Relaxed structures: Hf2TiN2

Shear strain was applied to Hf2TiN2 between [0001] and [1-100]. The strain is the decrease of the right angle between them, in hundredths of a radian. Indices refer to the conventional cell of the ordered crystal (R-3m). Only the atoms relaxed in the strained cells.

Hf2TiN2 (R-3m), relaxed in BEEF-vdW (VASP):
{"group": "R-3m", "cell": {"a": 3.168, "c": 22.707}, "sites": [["Hf", "6c", 0, 0, 0.2236], ["N", "6c", 0, 0, 0.3867], ["Ti", "3a", 0, 0, 0]]}

Hf2TiN2 (R-3m), +1.12% shear strain between [0001] and [1-100], relaxed in r2SCAN (our DFT code):
{"group": "C2/m", "cell": {"a": 5.454, "b": 3.149, "c": 7.751, "beta": 102.92}, "sites": [["Hf", "4i", 0.2245, 0, 0.6701], ["N", "4i", 0.1143, 0.5, 0.8415], ["Ti", "2a", 0, 0, 0]]}

Hf2TiN2 (R-3m), +1.12% shear strain between [0001] and [1-100], relaxed in PBEsol (our DFT code):
{"group": "C2/m", "cell": {"a": 5.435, "b": 3.138, "c": 7.674, "beta": 103.01}, "sites": [["Hf", "4i", 0.226, 0, 0.6724], ["N", "4i", 0.1142, 0.5, 0.8403], ["Ti", "2a", 0, 0, 0]]}

Hf2TiN2 (R-3m), +1.12% shear strain between [0001] and [1-100], relaxed in BEEF-vdW (VASP):
{"group": "C2/m", "cell": {"a": 5.484, "b": 3.166, "c": 7.768, "beta": 102.97}, "sites": [["Hf", "4i", 0.2248, 0, 0.6709], ["N", "4i", 0.1138, 0.5, 0.84], ["Ti", "2a", 0, 0, 0]]}

Hf2TiN2 (R-3m), +1.12% shear strain between [0001] and [1-100], relaxed in HSE06 (our DFT code):
{"group": "C2/m", "cell": {"a": 5.439, "b": 3.14, "c": 7.754, "beta": 102.88}, "sites": [["Hf", "4i", 0.2242, 0, 0.6701], ["N", "4i", 0.115, 0.5, 0.8439], ["Ti", "2a", 0, 0, 0]]}

Hf2TiN2 (R-3m), +2.25% shear strain between [0001] and [1-100], relaxed in r2SCAN (our DFT code):
{"group": "C2/m", "cell": {"a": 5.454, "b": 3.149, "c": 7.731, "beta": 102.31}, "sites": [["Hf", "4i", 0.226, 0, 0.6702], ["N", "4i", 0.1149, 0.5, 0.8415], ["Ti", "2a", 0, 0, 0]]}

Hf2TiN2 (R-3m), +2.25% shear strain between [0001] and [1-100], relaxed in PBEsol (our DFT code):
{"group": "C2/m", "cell": {"a": 5.435, "b": 3.138, "c": 7.655, "beta": 102.4}, "sites": [["Hf", "4i", 0.2284, 0, 0.6725], ["N", "4i", 0.1152, 0.5, 0.8403], ["Ti", "2a", 0, 0, 0]]}

Hf2TiN2 (R-3m), +2.25% shear strain between [0001] and [1-100], relaxed in BEEF-vdW (VASP):
{"group": "C2/m", "cell": {"a": 5.485, "b": 3.166, "c": 7.749, "beta": 102.35}, "sites": [["Hf", "4i", 0.2262, 0, 0.671], ["N", "4i", 0.1144, 0.5, 0.84], ["Ti", "2a", 0, 0, 0]]}

Hf2TiN2 (R-3m), +2.25% shear strain between [0001] and [1-100], relaxed in HSE06 (our DFT code):
{"group": "C2/m", "cell": {"a": 5.44, "b": 3.14, "c": 7.734, "beta": 102.27}, "sites": [["Hf", "4i", 0.2254, 0, 0.6701], ["N", "4i", 0.1155, 0.5, 0.8439], ["Ti", "2a", 0, 0, 0]]}

Hf2TiN2 (R-3m), +3.38% shear strain between [0001] and [1-100], relaxed in r2SCAN (our DFT code):
{"group": "C2/m", "cell": {"a": 5.455, "b": 3.149, "c": 7.712, "beta": 101.69}, "sites": [["Hf", "4i", 0.228, 0, 0.6703], ["N", "4i", 0.1156, 0.5, 0.8415], ["Ti", "2a", 0, 0, 0]]}

Hf2TiN2 (R-3m), +3.38% shear strain between [0001] and [1-100], relaxed in PBEsol (our DFT code):
{"group": "C2/m", "cell": {"a": 5.435, "b": 3.138, "c": 7.635, "beta": 101.78}, "sites": [["Hf", "4i", 0.2316, 0, 0.6727], ["N", "4i", 0.1165, 0.5, 0.8403], ["Ti", "2a", 0, 0, 0]]}

Hf2TiN2 (R-3m), +3.38% shear strain between [0001] and [1-100], relaxed in BEEF-vdW (VASP):
{"group": "C2/m", "cell": {"a": 5.485, "b": 3.166, "c": 7.729, "beta": 101.74}, "sites": [["Hf", "4i", 0.2282, 0, 0.6711], ["N", "4i", 0.1152, 0.5, 0.8399], ["Ti", "2a", 0, 0, 0]]}

Hf2TiN2 (R-3m), +3.38% shear strain between [0001] and [1-100], relaxed in HSE06 (our DFT code):
{"group": "C2/m", "cell": {"a": 5.44, "b": 3.14, "c": 7.715, "beta": 101.65}, "sites": [["Hf", "4i", 0.227, 0, 0.6702], ["N", "4i", 0.1161, 0.5, 0.8439], ["Ti", "2a", 0, 0, 0]]}
